Relaxed structures from a DFT study of these cases:
- W on In's site near the interface of amorphous Al2O3 on amorphous In3GaZn2O8
- W on In's site with added H near the interface of amorphous Al2O3 on amorphous In3GaZn2O8

They can include metastable forms and reference structures, such as a clean host or a free molecule. Learned potentials proposed many of the starting structures, and made any amorphous part.

A periodic cell (Al52Ga10HIn29O158WZn20, charge +2), relaxed in r2SCAN:
271
Lattice="11 0 0 0 11 0 0 0 26.1985" pbc="T T T"
O 7.558 9.461 0.235
O 0.376 10.178 0.18
In 8.277 3.513 0.282
In 2.554 3.699 0.599
O 5.59 7.125 0.61
Zn 3.576 0.351 0.728
Zn 6.894 0.213 0.763
Ga 5.715 5.214 1.018
O 9.316 5.153 0.951
O 5.983 3.161 1.135
In 3.54 7.489 1.113
In 9.44 9.268 1.056
O 1.406 7.878 1.183
In 0.017 6.308 1.265
O 3.831 5.229 1.391
Zn 10.981 2.419 1.562
O 9.113 2.3 1.72
O 3.325 9.696 1.727
O 3.35 2.019 1.817
Zn 1.377 9.87 1.947
O 9.4 7.554 2.322
O 5.888 0.104 2.431
O 1.295 3.537 2.496
O 0.854 0.797 2.576
Zn 8.484 5.719 2.594
O 8.865 10.615 2.561
O 6.576 5.602 2.685
In 5.305 2.084 2.765
O 4.058 7.252 3.221
Ga 2.235 1.859 3.366
Zn 3.995 5.156 3.373
Ga 10.327 0.165 3.544
Zn 8.764 2.759 3.519
O 0.549 6.499 3.495
O 0.191 9.461 3.562
In 4.266 9.632 3.577
O 9.362 4.546 3.996
Ga 10.159 7.756 4.019
O 7.102 1.934 4.107
O 4.683 3.542 4.082
In 7.287 10.715 4.073
O 3.524 0.574 4.19
Zn 2.299 7.159 4.183
O 6.107 9.012 4.242
In 0.573 4.455 4.283
In 6.348 6.97 4.322
O 10.045 1.633 4.59
O 2.623 5.367 4.853
O 8.464 7.231 4.915
O 1.739 2.646 5.005
O 2.927 8.765 5.15
Zn 1.125 9.52 5.272
O 8.86 10.328 5.493
In 6.169 3.135 5.562
O 6.665 5.22 5.626
O 10.798 8.125 5.78
Zn 4.059 0.752 6.008
In 8.848 5.148 5.981
O 6.172 0.369 6.113
In 2.893 4.028 6.344
O 0.031 4.897 6.279
In 9.051 1.227 6.407
Zn 1.113 1.577 6.514
O 5.37 7.426 6.509
O 4.426 2.587 6.601
O 8.005 3.101 6.723
In 8.893 8.546 6.746
O 1.314 10.652 6.76
H 6.039 8.078 6.856
Zn 0.289 6.63 7.019
In 3.617 8.482 7.14
Zn 5.759 5.632 7.294
O 10.568 1.762 7.614
O 9.212 6.55 7.551
O 7.027 9.183 7.566
O 4.271 10.534 7.574
O 2.047 2.788 7.828
O 1.625 7.837 7.792
W 6.278 10.869 7.91
O 4.073 4.959 8.033
O 8.063 0.502 8.237
Ga 0.822 9.579 8.152
O 5.9 1.673 8.57
O 10.124 9.083 8.686
In 3.952 2.712 8.752
O 6.811 4.98 8.842
In 7.623 2.948 8.853
In 0.249 2.904 9.178
Zn 8.661 5.723 9.218
O 3.95 8.214 9.197
O 9.381 3.916 9.612
Zn 2.316 7.339 9.712
O 1.621 10.018 9.732
O 5.837 10.235 9.676
In 4.992 5.447 10.032
In 3.699 10.209 9.972
In 8.744 0.001 10.287
O 3.716 1.262 10.317
Ga 10.37 8.101 10.329
O 1.799 3.578 10.381
O 10.335 1.362 10.47
O 0.669 6.832 10.54
O 8.758 7.197 10.498
O 4.734 3.506 10.569
O 7.619 1.885 10.77
In 7.145 8.752 10.759
Zn 0.69 0.083 11.03
Zn 5.713 1.911 11.097
O 3.313 6.256 11.112
O 6.153 6.816 11.121
Ga 2.894 2.513 11.545
O 10.407 9.534 11.586
In 9.203 2.872 11.8
In 1.522 5.193 11.819
O 3.669 9.591 12.047
Zn 8.059 6.272 12.12
O 1.793 1.123 12.211
In 4.518 7.567 12.273
O 10.8 4.018 12.357
O 7.902 4.461 12.54
O 6.198 8.879 12.676
O 5.088 1.379 12.849
O 2.882 3.837 12.828
Zn 5.261 10.518 13.059
O 9.917 1.384 13.335
O 8.622 7.712 13.34
Ga 10.004 8.968 13.315
Ga 0.743 1.38 13.668
In 2.402 9.418 13.694
O 0.642 8.294 13.801
O 0.994 5.58 14.019
O 3.467 7.544 13.998
Al 10.942 4.194 14.089
Ga 5.825 2.146 14.328
O 5.659 3.983 14.264
Al 7.527 4.231 14.259
Zn 3.784 4.454 14.336
O 7.645 2.436 14.514
In 7.159 8.602 14.601
O 1.268 10.911 14.625
O 0.878 2.85 14.736
O 9.39 9.901 14.819
O 6.288 10.509 14.752
O 9.419 4.529 14.908
Al 0.74 6.994 14.971
In 9.073 1.083 15.261
O 7.283 5.723 15.324
O 3.059 9.379 15.736
O 10.168 7.216 15.817
O 4.033 5.757 15.886
Al 8.962 5.918 15.942
Al 3.649 7.628 15.859
O 5.627 7.688 15.923
O 5.204 1.602 16.016
O 1.913 6.874 16.236
O 2.967 3.519 16.285
Al 9.766 8.932 16.31
Al 1.808 10.504 16.319
Al 6.1 0.095 16.381
Al 5.765 5.843 16.356
Al 1.184 2.638 16.506
O 8.071 8.491 16.628
O 10.347 2.063 16.714
Al 2.364 5.185 16.705
O 7.798 0.395 16.836
O 2.008 1.138 16.91
Al 4.488 2.903 17.016
O 0.267 9.687 16.967
O 0.611 4.303 17.075
O 5.714 4.191 17.235
O 5.47 9.834 17.424
Al 9.755 3.553 17.484
O 8.87 5.123 17.503
Al 6.527 8.269 17.491
O 8.01 2.873 17.883
O 3.847 7.739 17.863
O 6.626 6.408 17.955
Al 7.247 4.459 18.127
O 2.564 10.243 18.227
Al 7.89 1.221 18.395
Al 4.063 9.389 18.367
O 4.146 2.05 18.495
O 2.535 5.293 18.459
Al 2.493 1.127 18.743
Al 0.812 9.606 18.707
O 1.393 2.579 18.854
Al 2.7 6.955 18.953
Al 1.095 4.377 19.11
O 6.428 0.598 19.189
O 1.316 7.987 19.189
O 6.821 8.554 19.249
O 10.152 3.494 19.269
O 10.144 9.085 19.323
O 9.305 0.884 19.405
O 0.011 5.745 19.499
O 0.771 0.214 19.582
Al 10.859 1.857 19.587
Al 7.207 6.828 19.69
O 7.496 4.749 19.887
Al 5.021 1.535 19.974
Al 10.655 7.436 19.958
Al 9.416 5.05 20.056
O 8.907 6.819 20.092
O 4.516 9.36 20.152
Al 6.362 9.991 20.307
Al 9.46 10.352 20.294
O 3.323 0.854 20.425
O 3.427 6.791 20.547
O 5.881 2.844 20.935
O 1.818 4.333 20.921
O 5.918 6.402 20.856
O 7.952 10.21 21.099
O 0.409 1.919 21.319
Al 6.104 4.655 21.291
Al 4.818 7.771 21.287
O 5.54 0.36 21.42
Al 0.936 0.204 21.479
Al 3.76 10.447 21.512
Al 2.949 5.505 21.637
O 2.039 9.821 21.563
O 0.152 7.414 21.672
O 9.786 4.686 21.77
O 10.393 10.417 21.765
O 6.166 8.766 21.97
Al 1.375 3.104 22.111
Al 6.429 1.705 22.245
O 4.364 4.578 22.188
Al 1.706 8.161 22.406
Al 0.184 5.76 22.598
O 3.638 8.316 22.576
O 8.124 2.147 22.674
Al 7.571 9.492 22.661
O 7.16 4.785 22.802
O 1.956 6.338 22.826
Al 8.708 3.867 22.903
O 2.787 2.394 22.959
O 3.946 10.885 23.33
O 0.732 4.079 23.373
O 0.993 0.44 23.453
Al 4.137 3.401 23.493
O 9.009 8.852 23.491
Al 10.465 9.991 23.45
O 7.041 10.972 23.631
O 5.574 2.361 23.671
Al 2.638 0.881 23.878
O 0.767 8.826 23.883
O 5.036 6.427 24.05
O 10.206 5.955 24.068
Al 8.345 1.212 24.212
Al 6.57 5.722 24.21
Al 4.146 7.877 24.194
Al 5.384 10.736 24.352
Al 9.329 7.375 24.488
O 9.791 0.287 24.573
O 9.276 3.518 24.552
O 7.614 7.048 24.844
O 5.399 9.042 24.815
Al 10.954 4.141 24.944
Al 0.479 0.742 25.32
O 4.005 3.397 25.27
O 2.846 8.07 25.353
O 2.305 0.779 25.563
O 7.435 1.744 25.631
Al 5.661 2.569 25.579
O 6.562 4.566 25.552
Al 1.083 8.526 25.637
O 5.17 0.728 25.814
O 0.338 2.466 25.823
Al 6.575 8.157 25.81
O 10.299 7.864 25.888
O 1.018 4.994 26.13

A periodic cell (Al52Ga10HIn29O158WZn20, charge +2), relaxed in r2SCAN:
271
Lattice="11 0 0 0 11 0 0 0 26.1985" pbc="T T T"
O 0.382 10.163 0.191
In 8.29 3.514 0.278
O 7.548 9.454 0.252
In 2.523 3.745 0.557
O 5.585 7.135 0.616
Zn 6.901 0.211 0.772
Zn 3.556 0.395 0.752
O 9.352 5.158 0.908
Ga 5.719 5.226 1.011
O 5.971 3.172 1.131
In 3.532 7.488 1.101
In 9.435 9.207 1.06
O 1.396 7.822 1.192
O 3.837 5.233 1.389
In 0.151 6.124 1.367
Zn 10.979 2.542 1.577
O 9.108 2.31 1.74
O 3.299 9.729 1.74
O 3.288 2.088 1.891
Zn 1.355 9.824 1.931
O 1.056 4.011 2.287
O 5.869 0.126 2.439
O 9.424 7.534 2.353
O 0.841 0.899 2.549
Zn 8.51 5.732 2.548
O 8.861 10.603 2.544
O 6.598 5.602 2.673
In 5.326 2.116 2.764
O 4.045 7.274 3.208
Ga 2.302 1.682 3.441
Zn 3.991 5.151 3.359
Ga 10.322 0.216 3.486
Zn 8.759 2.785 3.537
O 0.562 6.569 3.586
O 0.21 9.526 3.563
In 4.276 9.569 3.571
O 9.354 4.572 3.999
Ga 10.16 7.795 4.044
O 7.104 1.931 4.127
O 4.701 3.55 4.097
In 7.289 10.713 4.067
Zn 2.316 7.174 4.217
O 6.134 8.993 4.21
O 3.511 0.481 4.254
In 0.576 4.492 4.282
In 6.396 6.957 4.321
O 10.038 1.635 4.596
O 2.65 5.367 4.844
O 1.73 2.665 4.908
O 8.477 7.248 4.953
O 2.944 8.764 5.184
Zn 1.149 9.549 5.272
O 8.822 10.33 5.513
In 6.171 3.131 5.583
O 6.679 5.216 5.627
O 10.798 8.187 5.804
In 8.859 5.159 5.988
O 6.15 0.336 6.135
Zn 4.06 0.712 6.066
In 2.917 4.032 6.326
O 0.049 4.911 6.281
In 9.036 1.222 6.408
Zn 1.084 1.618 6.471
O 5.392 7.431 6.51
O 4.417 2.565 6.597
O 8.001 3.1 6.736
In 8.892 8.561 6.773
O 1.323 10.693 6.758
H 6.057 8.083 6.867
Zn 0.293 6.656 7.009
In 3.636 8.461 7.166
Zn 5.777 5.641 7.294
O 10.558 1.796 7.59
O 9.234 6.554 7.561
O 7.028 9.173 7.614
O 4.265 10.512 7.627
O 2.041 2.804 7.789
O 1.634 7.851 7.797
W 6.284 10.868 7.938
O 4.086 4.958 8.016
Ga 0.83 9.598 8.137
O 8.065 0.5 8.251
O 5.897 1.676 8.569
O 10.135 9.097 8.689
In 3.936 2.721 8.755
O 6.822 4.994 8.842
In 7.616 2.958 8.865
In 0.246 2.907 9.168
Zn 8.674 5.728 9.224
O 3.966 8.193 9.222
O 9.383 3.918 9.618
Zn 2.313 7.348 9.724
O 1.627 10.013 9.728
O 5.841 10.251 9.709
In 4.995 5.46 10.025
In 3.702 10.209 9.975
In 8.745 0.002 10.306
O 3.706 1.269 10.315
Ga 10.376 8.107 10.328
O 1.808 3.568 10.366
O 10.34 1.363 10.461
O 4.753 3.515 10.549
O 0.668 6.831 10.542
O 8.763 7.204 10.5
O 7.619 1.889 10.774
In 7.148 8.752 10.769
Zn 0.69 0.078 11.024
Zn 5.711 1.922 11.104
O 3.312 6.248 11.116
O 6.157 6.816 11.128
Ga 2.88 2.497 11.55
O 10.412 9.536 11.589
In 9.206 2.874 11.799
In 1.526 5.186 11.816
O 3.663 9.59 12.049
Zn 8.056 6.272 12.119
O 1.785 1.111 12.216
In 4.516 7.566 12.274
O 10.808 4.012 12.357
O 7.906 4.46 12.539
O 6.191 8.879 12.68
O 5.08 1.379 12.848
O 2.882 3.827 12.821
Zn 5.253 10.518 13.06
O 9.907 1.38 13.331
O 8.616 7.714 13.337
Ga 10.001 8.965 13.316
Ga 0.731 1.369 13.672
In 2.394 9.413 13.692
O 0.635 8.284 13.797
O 0.999 5.572 14.023
O 3.461 7.541 13.995
Al 10.943 4.188 14.091
Ga 5.819 2.144 14.329
O 5.655 3.981 14.255
Al 7.523 4.227 14.256
Zn 3.779 4.448 14.333
O 7.638 2.433 14.515
In 7.154 8.603 14.601
O 1.253 10.899 14.625
O 0.876 2.841 14.735
O 9.383 9.897 14.82
O 6.285 10.511 14.751
O 9.418 4.525 14.907
Al 0.735 6.988 14.971
In 9.062 1.077 15.261
O 7.28 5.718 15.323
O 3.054 9.377 15.732
O 10.162 7.212 15.815
O 4.027 5.754 15.88
Al 8.957 5.912 15.942
Al 3.643 7.625 15.857
O 5.621 7.686 15.918
O 5.197 1.599 16.015
O 1.907 6.874 16.235
O 2.962 3.515 16.281
Al 9.759 8.927 16.311
Al 1.801 10.496 16.318
Al 6.092 0.093 16.382
Al 5.759 5.841 16.351
Al 1.18 2.631 16.508
O 8.064 8.487 16.629
O 10.341 2.055 16.709
Al 2.358 5.182 16.697
O 7.79 0.39 16.838
O 2.006 1.131 16.905
Al 4.479 2.898 17.017
O 0.26 9.681 16.967
O 0.604 4.299 17.066
O 5.705 4.186 17.229
O 5.461 9.831 17.423
Al 9.747 3.543 17.478
O 8.862 5.115 17.503
Al 6.519 8.266 17.491
O 8.001 2.865 17.879
O 3.842 7.736 17.86
O 6.616 6.404 17.95
Al 7.236 4.451 18.122
O 2.557 10.238 18.227
Al 7.881 1.214 18.399
Al 4.057 9.386 18.37
O 4.139 2.045 18.496
O 2.53 5.29 18.45
Al 2.485 1.119 18.742
Al 0.804 9.602 18.708
O 1.383 2.571 18.84
Al 2.694 6.951 18.947
Al 1.092 4.371 19.102
O 6.419 0.593 19.194
O 1.307 7.981 19.183
O 6.808 8.55 19.249
O 10.145 3.486 19.259
O 10.136 9.086 19.326
O 9.297 0.878 19.408
O 0.009 5.737 19.496
O 0.765 0.208 19.581
Al 10.852 1.85 19.582
Al 7.195 6.823 19.685
O 7.479 4.743 19.88
Al 10.645 7.431 19.948
Al 5.011 1.531 19.978
Al 9.404 5.044 20.033
O 8.898 6.813 20.064
O 4.507 9.357 20.155
Al 6.353 9.985 20.313
Al 9.453 10.349 20.303
O 3.312 0.852 20.428
O 3.423 6.788 20.54
O 5.867 2.838 20.941
O 1.829 4.318 20.898
O 5.911 6.401 20.858
O 7.942 10.209 21.104
O 0.407 1.911 21.312
Al 6.092 4.651 21.29
Al 4.81 7.769 21.288
O 5.526 0.354 21.425
Al 0.927 0.198 21.483
Al 3.751 10.445 21.521
Al 2.939 5.502 21.628
O 2.03 9.818 21.567
O 9.761 4.685 21.744
O 0.131 7.417 21.663
O 10.384 10.419 21.777
O 6.158 8.766 21.974
Al 1.376 3.099 22.093
O 4.356 4.58 22.192
Al 6.422 1.695 22.25
Al 1.688 8.156 22.405
Al 0.158 5.759 22.57
O 3.627 8.312 22.576
O 8.115 2.146 22.664
Al 7.561 9.498 22.671
O 7.146 4.783 22.801
O 1.934 6.332 22.805
Al 8.697 3.869 22.888
O 2.776 2.397 22.968
O 0.698 4.076 23.327
O 3.932 10.89 23.344
O 0.984 0.433 23.471
Al 4.131 3.401 23.494
O 8.999 8.86 23.502
Al 10.462 9.996 23.468
O 7.031 10.984 23.637
O 5.566 2.357 23.676
Al 2.623 0.887 23.893
O 0.755 8.811 23.884
O 10.163 5.939 24.034
O 5.027 6.431 24.064
Al 8.35 1.235 24.215
Al 6.563 5.727 24.208
Al 4.136 7.884 24.196
Al 5.373 10.75 24.365
O 9.265 3.494 24.534
Al 9.321 7.371 24.491
O 9.787 0.297 24.593
O 7.601 7.054 24.841
O 5.388 9.052 24.819
Al 10.937 4.173 24.901
O 4.007 3.402 25.273
Al 0.467 0.757 25.351
O 2.834 8.073 25.356
O 2.295 0.821 25.583
O 7.429 1.749 25.64
Al 5.66 2.573 25.58
O 6.569 4.572 25.554
Al 1.052 8.473 25.641
O 5.157 0.739 25.834
O 0.329 2.501 25.831
Al 6.565 8.162 25.807
O 10.291 7.847 25.883
O 1.077 5.066 25.965

A periodic cell (Al52Ga10HIn29O158WZn20, charge +2), relaxed in r2SCAN:
271
Lattice="11 0 0 0 11 0 0 0 26.1985" pbc="T T T"
O 0.38 10.13 0.202
In 8.27 3.545 0.297
O 7.531 9.456 0.264
In 2.515 3.756 0.603
O 5.57 7.119 0.633
Zn 6.885 0.223 0.778
Zn 3.581 0.371 0.802
O 9.298 5.188 0.98
Ga 5.721 5.237 1.057
In 3.509 7.49 1.131
In 9.404 9.145 1.093
O 5.943 3.194 1.158
O 1.361 7.798 1.206
O 3.843 5.208 1.445
In 0.13 6.103 1.422
Zn 10.91 2.606 1.558
O 9.051 2.333 1.77
O 3.313 9.709 1.791
O 3.292 2.052 2
Zn 1.362 9.768 1.95
O 1.02 4.05 2.289
O 5.825 0.187 2.416
O 0.712 0.93 2.421
O 9.458 7.531 2.456
O 8.844 10.581 2.533
Zn 8.493 5.744 2.649
In 5.341 2.183 2.817
O 6.562 5.572 2.767
O 3.926 7.284 3.211
Ga 10.314 0.189 3.441
Ga 2.146 1.59 3.408
Zn 4.058 5.214 3.414
Zn 8.78 2.754 3.598
O 0.238 9.536 3.625
O 0.578 6.584 3.694
In 4.296 9.483 3.653
O 6.267 8.814 3.891
O 9.409 4.529 4.043
In 7.263 10.626 4
O 7.104 1.871 4.134
Ga 10.238 7.848 4.15
O 4.7 3.563 4.28
In 0.615 4.503 4.332
Zn 2.315 7.162 4.349
O 2.776 0.13 4.357
In 6.472 6.882 4.529
O 10.026 1.529 4.636
O 1.698 2.648 4.873
O 2.661 5.324 4.88
H 5.159 10.735 4.969
O 8.597 7.189 5.074
Zn 1.382 9.719 5.25
O 3.052 8.653 5.365
O 8.767 10.184 5.539
In 6.273 2.974 5.693
O 6.856 5.03 5.7
Zn 3.957 0.391 5.941
O 10.924 8.276 5.954
In 3.167 3.804 6.102
In 8.96 5.122 6.054
O 0.07 4.905 6.359
O 5.485 7.155 6.437
O 6.705 0.481 6.481
In 9.071 1.066 6.454
Zn 1.1 1.586 6.468
O 4.484 2.176 6.573
O 8.096 2.968 6.817
In 8.905 8.499 6.841
O 1.536 10.693 6.923
Zn 0.412 6.66 7.013
In 3.938 8.205 7.218
Zn 5.933 5.545 7.365
O 10.593 1.746 7.623
O 2.078 2.861 7.671
O 9.317 6.559 7.682
O 4.601 10.358 7.669
O 1.841 7.763 7.919
O 4.263 4.642 8.008
O 7.164 9.114 8.123
W 6.413 10.839 8.098
Ga 0.966 9.49 8.159
O 8.262 0.495 8.476
In 3.928 2.519 8.661
O 10.191 9.226 8.764
O 5.957 1.595 8.869
In 7.803 2.851 8.904
In 0.385 3.048 9.049
O 6.851 4.821 8.968
Zn 8.664 5.653 9.26
O 4.476 8.134 9.319
O 9.502 3.915 9.665
O 3.21 1.04 9.924
Zn 2.176 7.523 9.863
O 1.766 9.648 9.862
In 4.827 5.17 10.049
In 3.893 10.099 9.998
O 6.071 10.38 10.14
In 9.326 0.107 10.188
In 6.555 8.291 10.237
O 1.88 3.733 10.346
Ga 10.138 8.094 10.312
O 10.832 1.443 10.446
O 8.453 7.274 10.396
O 4.644 3.179 10.642
O 0.451 6.889 10.619
Zn 1.452 0.469 10.656
O 7.945 1.742 10.821
Zn 5.98 1.652 10.988
O 3.188 6.329 10.992
O 5.993 6.424 11.225
O 9.845 9.539 11.506
Ga 3.005 2.764 11.57
In 1.437 5.303 11.832
In 9.292 2.92 11.864
Zn 7.912 6.313 12.127
O 3.717 9.521 12.057
O 2.109 1.303 12.305
In 4.466 7.419 12.328
O 10.897 3.982 12.411
O 7.961 4.473 12.542
O 6.248 8.65 12.499
O 5.267 1.253 12.713
O 2.978 4.133 12.797
Zn 5.425 10.369 12.899
O 10.015 1.377 13.288
Ga 9.906 8.97 13.293
O 8.659 7.582 13.424
Ga 0.839 1.428 13.606
O 0.599 8.353 13.699
In 2.417 9.444 13.674
O 0.932 5.655 13.996
O 3.391 7.514 14.011
Al 10.973 4.218 14.144
Ga 5.871 2.088 14.22
O 5.682 3.923 14.214
Al 7.545 4.21 14.251
O 7.693 2.4 14.44
Zn 3.826 4.472 14.403
In 7.115 8.466 14.549
O 1.295 10.942 14.583
O 0.938 2.873 14.729
O 6.293 10.382 14.673
O 9.386 9.915 14.806
O 9.423 4.513 14.931
Al 0.733 7.074 14.937
In 9.13 1.073 15.219
O 7.271 5.716 15.305
O 3.041 9.373 15.715
O 10.177 7.243 15.816
O 5.226 1.558 15.914
O 4.034 5.765 15.915
Al 8.961 5.94 15.926
Al 3.625 7.627 15.878
O 5.607 7.674 15.908
O 1.898 6.88 16.213
Al 6.115 0.041 16.286
O 2.998 3.523 16.272
Al 9.742 8.948 16.302
Al 1.804 10.514 16.294
Al 5.766 5.839 16.373
Al 1.206 2.638 16.503
O 8.055 8.465 16.598
O 10.367 2.065 16.679
Al 2.348 5.188 16.702
O 7.797 0.387 16.779
O 2.034 1.139 16.885
O 0.257 9.709 16.944
Al 4.522 2.857 16.959
O 0.622 4.31 17.034
O 5.737 4.162 17.195
O 5.469 9.834 17.39
Al 9.76 3.554 17.451
O 8.864 5.124 17.485
Al 6.521 8.272 17.481
O 8.024 2.856 17.857
O 6.606 6.406 17.945
O 3.837 7.753 17.856
Al 7.253 4.435 18.113
O 2.566 10.246 18.211
Al 7.892 1.196 18.357
O 4.182 2.018 18.447
Al 4.071 9.404 18.366
O 2.524 5.305 18.451
Al 2.51 1.125 18.724
Al 0.805 9.615 18.691
O 1.399 2.576 18.814
Al 2.693 6.965 18.952
Al 1.098 4.375 19.115
O 6.445 0.585 19.187
O 10.165 3.492 19.237
O 1.304 7.993 19.166
O 6.808 8.554 19.238
O 10.135 9.097 19.31
O 9.309 0.873 19.379
O 0.012 5.743 19.494
O 0.776 0.212 19.576
Al 10.865 1.849 19.568
Al 7.192 6.822 19.681
O 7.482 4.747 19.867
Al 10.645 7.441 19.937
Al 5.04 1.536 19.957
Al 9.406 5.048 20.028
O 8.899 6.818 20.051
O 4.511 9.371 20.153
Al 6.362 9.989 20.315
Al 9.458 10.355 20.302
O 3.334 0.874 20.404
O 3.42 6.797 20.543
O 5.872 2.849 20.936
O 1.834 4.314 20.896
O 5.909 6.407 20.858
O 7.95 10.211 21.106
O 0.416 1.915 21.302
Al 6.086 4.659 21.301
Al 4.805 7.777 21.301
O 5.535 0.37 21.421
Al 0.929 0.202 21.49
Al 3.76 10.479 21.515
Al 2.933 5.508 21.631
O 2.045 9.835 21.57
O 9.754 4.684 21.736
O 0.134 7.431 21.65
O 10.388 10.422 21.779
O 6.156 8.779 21.973
Al 1.375 3.102 22.099
O 4.346 4.582 22.196
Al 6.413 1.716 22.264
Al 1.686 8.165 22.412
Al 0.143 5.772 22.569
O 3.62 8.302 22.592
O 8.108 2.16 22.687
Al 7.558 9.511 22.678
O 7.14 4.796 22.81
O 1.92 6.333 22.803
Al 8.696 3.888 22.907
O 2.765 2.4 22.988
O 0.685 4.083 23.322
O 3.933 10.905 23.341
O 0.984 0.428 23.488
Al 4.113 3.417 23.515
O 8.992 8.873 23.507
Al 10.462 10.007 23.48
O 7.019 10.991 23.649
O 5.555 2.386 23.684
Al 2.621 0.888 23.923
O 0.744 8.805 23.89
O 10.133 5.954 24.013
O 5.007 6.42 24.072
Al 8.342 1.241 24.237
Al 6.548 5.728 24.226
Al 4.115 7.871 24.217
Al 5.362 10.745 24.378
Al 9.297 7.38 24.491
O 9.783 0.305 24.608
O 9.261 3.516 24.557
O 7.579 7.063 24.85
O 5.364 9.047 24.837
Al 10.949 4.148 24.907
O 3.982 3.403 25.298
Al 0.471 0.736 25.394
O 2.813 8.054 25.377
O 2.303 0.805 25.619
Al 5.646 2.585 25.595
O 6.552 4.573 25.572
O 7.416 1.77 25.654
Al 1.024 8.455 25.654
O 5.142 0.75 25.831
O 0.33 2.496 25.83
Al 6.543 8.163 25.831
O 10.26 7.831 25.893
O 1.052 5.061 25.982
